Relaxed structures from a DFT study of interstitial H near the interface of Al2O3 on Al0.25Ga0.75N(0001)

They can include metastable forms and reference structures, such as a clean host or a free molecule. Learned potentials proposed many of the starting structures, and made any amorphous part.

A periodic cell (Al142Ga112H9N150O158, net moment 1 μB), relaxed in HSE06:
571
Lattice="11.037 11.47 0 -11.92 11.47 0 -0.3357 -0.4538 23.5157" pbc="T T T"
N -8.434 12.357 0.019
N 3.046 12.356 0.009
N -6.349 14.651 0.048
N 5.132 14.651 0.038
N 2.525 4 0.122
N -0.532 4.796 0.12
N -3.64 5.497 0.073
N 0.799 10.093 0.068
N 2.084 15.471 0.113
N -0.974 16.265 0.119
N -4.082 16.966 0.074
N 0.357 21.562 0.067
N 0.353 1.684 0.207
N 4.706 6.292 0.21
N -4.562 8.596 0.189
N 6.917 8.594 0.19
N -0.096 13.152 0.194
N -3.202 13.869 0.158
N 8.279 13.87 0.158
N 4.266 17.766 0.201
N 1.731 7.083 0.287
N -1.442 7.846 0.331
N -7.536 9.331 0.256
N 3.942 9.332 0.257
N -2.37 10.923 0.331
N 9.112 10.922 0.33
N -5.39 11.635 0.324
N 6.095 11.63 0.311
N 1.289 18.552 0.285
N -1.883 19.315 0.33
Al -6.752 12.931 0.731
Al 4.733 12.926 0.713
Ga 1.731 13.648 0.707
Ga -9.741 13.651 0.727
Ga -4.577 15.19 0.69
Ga 6.902 15.19 0.689
Ga -1.007 3.007 0.756
Ga 1.218 5.256 0.808
Ga -1.912 6.001 0.811
Ga -4.945 6.766 0.781
Ga -8.917 10.626 0.761
Ga 2.563 10.629 0.763
Ga -0.528 11.341 0.809
Ga -1.45 14.477 0.754
Ga -7.605 15.936 0.77
Ga 3.875 15.938 0.756
Ga 0.777 16.724 0.805
Ga -2.353 17.471 0.811
Ga -5.386 18.235 0.783
Al 3.041 19.046 0.848
Ga -0.967 22.811 0.81
Al 3.482 7.577 0.852
Ga 0.352 8.355 0.856
Ga -2.817 9.095 0.901
Ga 8.662 9.094 0.901
Al -5.819 9.838 0.864
Al 5.661 9.836 0.863
Al -3.643 12.19 0.885
Al 7.838 12.189 0.883
Ga -0.09 19.824 0.855
N 4.742 12.848 2.649
N -0.97 2.971 2.709
N 4.308 4.492 2.731
N -4.96 6.802 2.738
N 6.516 6.799 2.739
N 3.392 7.564 2.739
N -8.934 10.671 2.723
N 2.547 10.679 2.726
N -6.756 12.865 2.676
N -9.773 13.641 2.703
N 1.68 13.635 2.676
N -1.416 14.442 2.708
N -4.531 15.197 2.691
N 6.949 15.197 2.691
N 3.871 15.98 2.71
N 2.95 19.035 2.736
N 1.233 5.304 2.761
N -1.873 6.015 2.766
N 0.388 8.31 2.798
N -2.761 9.091 2.818
N 8.719 9.091 2.818
N -5.826 9.892 2.751
N 5.655 9.888 2.75
N -0.54 11.369 2.753
N 10.944 11.372 2.754
N -3.686 12.153 2.764
N 7.798 12.152 2.762
N 0.792 16.773 2.76
N -2.315 17.484 2.766
N -0.055 19.778 2.797
Ga 2.543 3.977 3.346
Ga -7.618 9.369 3.348
Ga 3.861 9.372 3.349
Al 6.06 11.649 3.335
Al -5.425 11.654 3.339
Al -8.484 12.403 3.338
Al 3 12.422 3.335
Ga -6.289 14.665 3.321
Ga 5.185 14.661 3.313
Ga 2.105 15.441 3.337
Ga 4.306 17.76 3.349
Ga 0.359 1.699 3.355
Ga -0.535 4.748 3.382
Ga -3.654 5.504 3.358
Ga 4.746 6.285 3.353
Al 1.676 7.046 3.376
Ga -1.416 7.808 3.383
Ga -4.531 8.581 3.406
Ga 6.947 8.578 3.406
Ga 0.806 10.12 3.399
Ga -2.323 10.889 3.394
Ga 9.159 10.889 3.393
Ga -0.091 13.167 3.351
Ga -3.195 13.947 3.354
Ga 8.286 13.946 3.354
Ga -0.976 16.217 3.381
Ga -4.095 16.973 3.358
Al 1.235 18.515 3.375
Ga -1.857 19.277 3.383
Ga 0.362 21.587 3.399
H 3.426 14.125 4.225
N -5.403 11.649 5.241
N 6.077 11.648 5.24
N 0.31 1.722 5.314
N -2.695 2.475 5.315
N 2.54 3.976 5.299
N -0.554 4.707 5.343
N -3.668 5.546 5.313
N -6.688 6.316 5.31
N 4.791 6.313 5.312
N 1.661 7.034 5.276
N -1.448 7.838 5.335
N -7.643 9.388 5.3
N 3.836 9.383 5.301
N -10.657 10.128 5.345
N 0.819 10.123 5.346
N -2.31 10.839 5.348
N 9.17 10.839 5.347
N 2.954 12.349 5.279
N -8.519 12.367 5.256
N -0.135 13.191 5.312
N -3.142 13.946 5.315
N -6.279 14.684 5.281
N 5.216 14.688 5.296
N 2.087 15.456 5.311
N -1 16.178 5.342
N -4.114 17.014 5.313
N 1.218 18.509 5.276
N -1.889 19.308 5.335
N -4.494 8.563 5.358
N 6.985 8.562 5.358
Ga 2.094 2.192 5.945
Al -0.975 2.958 5.946
Ga -4.052 3.738 5.923
Ga 4.316 4.505 5.89
Ga 1.22 5.253 5.95
Ga -1.876 6.028 5.921
Al -4.951 6.806 5.909
Al 6.526 6.805 5.91
Ga -8.053 7.583 5.915
Ga 3.426 7.578 5.915
Ga 0.342 8.325 5.937
Al -2.748 9.086 5.931
Al 8.731 9.086 5.931
Ga -5.85 9.869 5.913
Ga 5.628 9.867 5.913
Al -8.931 10.632 5.924
Al 2.543 10.614 5.933
Ga -3.638 12.15 5.924
Ga 7.842 12.15 5.924
Ga -6.748 12.899 5.9
Ga 4.737 12.894 5.911
Al -1.421 14.428 5.946
Ga -4.509 15.203 5.917
Ga 3.876 15.981 5.896
Ga -2.322 17.497 5.921
Ga -0.098 19.8 5.936
Ga -0.092 -0.08 5.962
Ga -0.535 11.388 5.962
Ga 1.643 13.661 5.955
Ga 0.768 16.733 5.955
N 4.269 4.496 7.832
N -4.946 6.807 7.798
N 6.532 6.807 7.798
N -2.727 9.099 7.828
N 8.752 9.1 7.828
N -8.913 10.608 7.825
N 2.564 10.603 7.832
N 3.827 15.967 7.836
N -0.058 -0.05 7.92
N 2.057 2.228 7.923
N -0.98 2.906 7.859
N -4.038 3.702 7.876
N 1.25 5.226 7.927
N -1.861 6.013 7.864
N -8.047 7.623 7.869
N 3.432 7.622 7.869
N 0.347 8.315 7.887
N -5.895 9.877 7.861
N 5.584 9.877 7.862
N -0.5 11.42 7.921
N -3.637 12.176 7.884
N 7.842 12.176 7.884
N -6.761 12.916 7.852
N 4.718 12.915 7.859
N 1.614 13.698 7.929
N -1.422 14.376 7.858
N -4.484 15.171 7.87
N 0.806 16.699 7.931
N -2.304 17.483 7.864
N -0.094 19.787 7.886
Ga -6.721 6.3 8.415
Ga 4.757 6.298 8.414
Ga -4.518 8.619 8.437
Ga 6.96 8.619 8.437
Ga -6.294 14.706 8.438
Ga 5.186 14.707 8.44
Al 0.33 1.69 8.542
Al -2.728 2.449 8.461
Al 2.571 3.97 8.478
Ga -0.572 4.719 8.504
Ga -3.637 5.526 8.469
Ga 1.678 7.053 8.507
Ga -1.422 7.794 8.505
Al -7.623 9.38 8.467
Al 3.857 9.377 8.47
Ga -10.67 10.096 8.535
Ga 0.806 10.094 8.538
Ga -2.285 10.887 8.499
Ga 9.194 10.887 8.499
Ga -5.42 11.663 8.5
Ga 6.06 11.662 8.504
Ga -8.525 12.392 8.509
Ga 2.952 12.39 8.511
Al -0.114 13.16 8.545
Al -3.172 13.92 8.458
Al 2.129 15.442 8.48
Ga -1.016 16.189 8.505
Ga -4.08 16.994 8.466
Ga 1.237 18.526 8.508
Ga -1.863 19.264 8.504
N -2.701 2.471 10.344
N -6.709 6.28 10.335
N 4.77 6.279 10.334
N -3.143 13.942 10.342
N 2.652 3.981 10.39
N -3.667 5.538 10.417
N -4.54 8.7 10.372
N 6.939 8.7 10.372
N -7.624 9.415 10.365
N 3.855 9.414 10.367
N -2.263 10.884 10.447
N 9.216 10.884 10.446
N -6.316 14.741 10.375
N 5.163 14.741 10.376
N 2.211 15.451 10.391
N -4.109 17.008 10.416
N 0.304 1.683 10.495
N -0.603 4.7 10.475
N 1.694 7.029 10.481
N -1.416 7.76 10.452
N -10.627 10.044 10.501
N 0.85 10.044 10.503
N -5.458 11.677 10.463
N 6.021 11.677 10.465
N -8.552 12.363 10.479
N 2.926 12.362 10.481
N -0.138 13.153 10.496
N -1.045 16.17 10.476
N 1.253 18.5 10.482
N -1.857 19.23 10.452
Ga -4.073 3.717 10.917
Ga 1.234 5.2 10.89
Ga -4.515 15.187 10.915
Ga 0.792 16.671 10.89
Al -1.02 2.934 11.042
Al 4.384 4.562 10.985
Ga -4.974 6.868 10.959
Ga 6.505 6.868 10.958
Ga -7.982 7.599 10.971
Ga 3.497 7.597 10.97
Ga -2.731 9.108 10.999
Ga 8.748 9.108 10.999
Al -5.884 9.909 10.986
Al 5.595 9.908 10.988
Ga -6.796 12.984 11.025
Ga 4.682 12.984 11.026
Al -1.463 14.404 11.042
Al 3.942 16.032 10.986
Ga 2.085 2.231 11.065
Ga 0.34 8.255 11.145
Al -8.925 10.602 11.109
Al 2.554 10.601 11.11
Ga -3.638 12.16 11.054
Ga 7.842 12.159 11.056
Ga 1.643 13.701 11.066
Ga -0.101 19.726 11.144
Ga -1.94 6.011 11.171
Ga -11.978 11.287 11.182
Ga -0.5 11.286 11.183
Ga -2.382 17.482 11.17
H -3.599 12.189 12.594
H 7.882 12.187 12.596
O 1.156 4.99 12.72
O -4.871 7.351 12.723
O 6.607 7.35 12.722
O -6.145 9.908 12.727
O 5.334 9.908 12.728
O -4.584 14.837 12.748
O 6.895 14.836 12.749
O 0.714 16.46 12.72
O -7.595 7.481 12.772
O 3.883 7.48 12.772
O -2.402 8.959 12.821
O -7.18 13.491 12.845
O 4.298 13.492 12.846
O -7.183 16.23 12.752
O 4.296 16.231 12.752
O -2.844 20.429 12.821
O -1.072 2.977 12.868
O -8.885 10.787 12.906
O 2.594 10.787 12.907
O -1.514 14.447 12.868
O 1.879 2.428 12.989
O -2.471 6.113 13.006
O 0.239 7.873 13.047
O -0.238 10.727 12.99
O 1.438 13.899 12.989
O -2.913 17.583 13.006
O -0.202 19.344 13.047
O -0.679 22.197 12.989
Al -3.313 7.648 13.557
Al -6.227 14.851 13.626
Al 5.251 14.852 13.627
Al -3.755 19.118 13.556
Al -2.721 2.849 13.748
Al 0.513 3.561 13.666
Al -6.149 8.295 13.693
Al 5.329 8.294 13.693
Al -3.163 14.319 13.749
Al 0.071 15.031 13.666
Al 3.999 6.04 13.796
Al 0.839 6.371 13.785
Al -7.312 10.735 13.833
Al 4.168 10.734 13.834
Al 3.557 17.512 13.796
Al 0.397 17.841 13.785
Al -0.897 9.193 13.945
Al -1.338 20.664 13.944
Al -8.592 13.629 13.982
Al 2.887 13.629 13.983
Al -10.336 11.151 14.189
Al 1.143 11.151 14.19
O -0.364 5.356 14.598
O 2.415 6.168 14.647
O -3.223 12.748 14.621
O 8.256 12.749 14.623
O -0.806 16.826 14.597
O 1.973 17.639 14.646
Al -2.144 5.705 14.794
O -4.504 8.562 14.752
O 6.974 8.561 14.752
O -6.369 11.869 14.815
O 5.11 11.869 14.816
O -7.763 14.993 14.846
O 3.715 14.993 14.848
Al -2.586 17.175 14.794
O -6.368 6.781 14.912
O 5.111 6.779 14.911
O -7.227 9.306 14.866
O 4.251 9.305 14.866
O -2.451 3.955 15.049
O -1.881 7.601 14.988
O -8.812 12.153 14.991
O 2.667 12.153 14.992
O -2.893 15.425 15.049
O -2.323 19.071 14.988
O 0.447 0.797 15.067
O 0.751 9.646 15.123
O -1.993 10.194 15.114
O 9.485 10.194 15.113
O 0.006 12.267 15.068
O -5.22 14.379 15.081
O 6.257 14.379 15.083
O 0.31 21.116 15.123
Al -1.746 11.916 15.259
Al 9.733 11.916 15.26
O 0.844 3.351 15.399
Al -4.867 12.552 15.433
Al 6.611 12.553 15.434
O 0.402 14.821 15.399
O -3.952 5.851 15.534
O -4.394 17.321 15.534
Al -3.462 9.54 15.837
Al 8.017 9.54 15.836
Al -4.962 7.24 16.006
Al 6.516 7.239 16.006
Al -3.973 4.138 16.182
Al -4.414 15.607 16.181
Al -0.116 4.74 16.328
Al -0.558 16.211 16.328
Al 2.362 6.345 16.418
O -4.199 11.008 16.404
O 7.28 11.008 16.404
Al -7.398 12.221 16.353
Al 4.08 12.22 16.354
Al 1.92 17.816 16.418
Al 0.554 1.93 16.558
Al -7.445 9.027 16.555
Al 4.033 9.026 16.555
Al 0.112 13.4 16.558
Al -7.563 15.325 16.589
Al 3.916 15.325 16.59
O -8.96 8.098 16.728
O 2.518 8.097 16.727
O -1.163 1.285 16.779
O -1.728 5.69 16.818
Al 0.991 9.104 16.771
O -1.605 12.757 16.778
O -2.169 17.16 16.818
Al 0.55 20.575 16.771
O 0.746 6.139 16.867
Al -1.831 7.47 16.909
O 0.305 17.609 16.866
Al -2.273 18.94 16.909
O -3.488 8.173 16.978
O -5.76 12.801 17.032
O 5.718 12.8 17.034
O -3.93 19.643 16.978
O -8.097 13.73 17.137
O 3.382 13.73 17.138
O -6.165 7.945 17.222
O 5.313 7.943 17.221
O -5.986 15.881 17.231
O 5.493 15.883 17.233
O 3.273 5.109 17.288
O -0.67 8.773 17.301
O -7.523 10.658 17.297
O 3.956 10.657 17.297
O 2.831 16.58 17.288
O -1.112 20.244 17.301
O -0.202 3.412 17.554
O -0.644 14.882 17.553
O -2.983 3.702 17.667
O -3.426 15.173 17.667
Al 6.729 11.75 17.927
Al -4.751 11.751 17.927
Al -1.864 2.384 17.952
O -10.408 12.797 18
O 1.07 12.797 18
Al -2.306 13.854 17.952
O -9.915 9.802 18.361
O 1.563 9.801 18.36
Al -2.397 5.244 18.559
O -3.429 12.572 18.646
O 8.05 12.571 18.646
Al -2.84 16.714 18.559
Al -8.657 13.704 18.814
Al 2.825 13.704 18.816
O -1.753 7.112 18.861
Al -6.414 7.586 18.944
Al 5.064 7.583 18.944
O -2.195 18.583 18.861
Al -1.198 9.211 18.974
Al -1.64 20.68 18.975
O -5.576 10.705 19.087
O 5.903 10.702 19.086
Al -10.399 11.384 19.101
Al 1.079 11.383 19.099
Al -6.033 16.015 19.052
Al 5.447 16.017 19.053
O 2.104 3.591 19.218
Al 2.925 5.22 19.245
O -2.795 10.017 19.221
O 8.683 10.016 19.221
Al -7.396 10.569 19.213
Al 4.083 10.566 19.212
O -0.635 10.925 19.182
O 1.663 15.061 19.218
Al 2.483 16.691 19.242
O -1.076 22.394 19.184
Al 0.275 3.365 19.338
O 4.646 5.92 19.301
O -7.741 8.732 19.262
O 3.737 8.729 19.261
Al -0.167 14.835 19.337
O 4.206 17.392 19.302
O 1.681 6.562 19.359
O 1.239 18.033 19.357
O -0.925 2.063 19.483
O -0.837 4.842 19.499
Al 1.94 8.366 19.528
O -8.525 11.994 19.471
O 2.955 11.992 19.47
O -1.367 13.533 19.481
O -7.137 14.665 19.533
O 4.343 14.666 19.532
O -1.28 16.313 19.497
Al 1.499 19.837 19.527
O -3.951 5.119 19.576
Al -2.076 11.862 19.567
Al 9.403 11.862 19.568
O -4.395 16.587 19.577
Al -0.188 6.573 19.695
Al -4.372 9.605 19.729
Al 7.107 9.602 19.728
Al -0.63 18.043 19.694
O -4.991 8.016 19.811
O 6.485 8.015 19.813
O 0.113 8.428 19.958
O -0.327 19.898 19.957
O -10.339 11.122 21.02
O 1.139 11.12 21.016
O 0.541 3.529 21.221
O 3.04 5.038 21.176
O -7.501 10.529 21.191
O 3.978 10.526 21.188
O -5.215 13.474 21.229
O 6.267 13.475 21.224
O 0.098 15 21.218
O 2.599 16.51 21.172
O -9.436 8.587 21.346
O 2.042 8.586 21.347
O -2.638 11.997 21.292
O 8.841 11.996 21.293
O -8.521 13.671 21.43
O 2.957 13.671 21.423
Al -6.704 14.327 21.42
Al 4.778 14.327 21.418
O -6.136 16.15 21.428
O 5.345 16.152 21.422
O -2.551 3.766 21.481
Al -3.896 5.044 21.516
O -0.674 6.286 21.459
O -4.25 9.674 21.499
O 7.23 9.671 21.499
Al -8.743 11.844 21.55
Al 2.737 11.842 21.543
O -2.994 15.235 21.481
Al -4.339 16.513 21.517
O -1.115 17.755 21.458
O -3.469 6.843 21.61
O -6.663 7.561 21.599
O 4.814 7.557 21.604
O -1.462 9.196 21.629
Al 0.469 9.518 21.632
O -3.911 18.31 21.61
O -1.902 20.664 21.628
Al 0.028 20.987 21.631
Al -0.893 4.464 21.717
Al 1.793 15.026 21.744
Al -1.336 15.934 21.716
Al 2.234 3.555 21.753
Al -4.862 7.992 21.759
Al 6.615 7.99 21.759
Al -3.599 13.508 21.778
Al 7.882 13.509 21.777
Al 4.02 17.285 21.849
Al 4.46 5.812 21.858
Al -7.816 8.923 21.904
Al 3.662 8.921 21.906
Al -1.859 7.459 22.019
Al -2.739 10.394 22.027
Al 8.741 10.392 22.026
Al -2.301 18.927 22.018
H 0.011 1.209 22.703
H -0.45 12.673 22.69
H 1.365 6.653 22.783
H 5.796 11.147 22.803
H -5.697 11.161 22.815
H 0.923 18.123 22.782
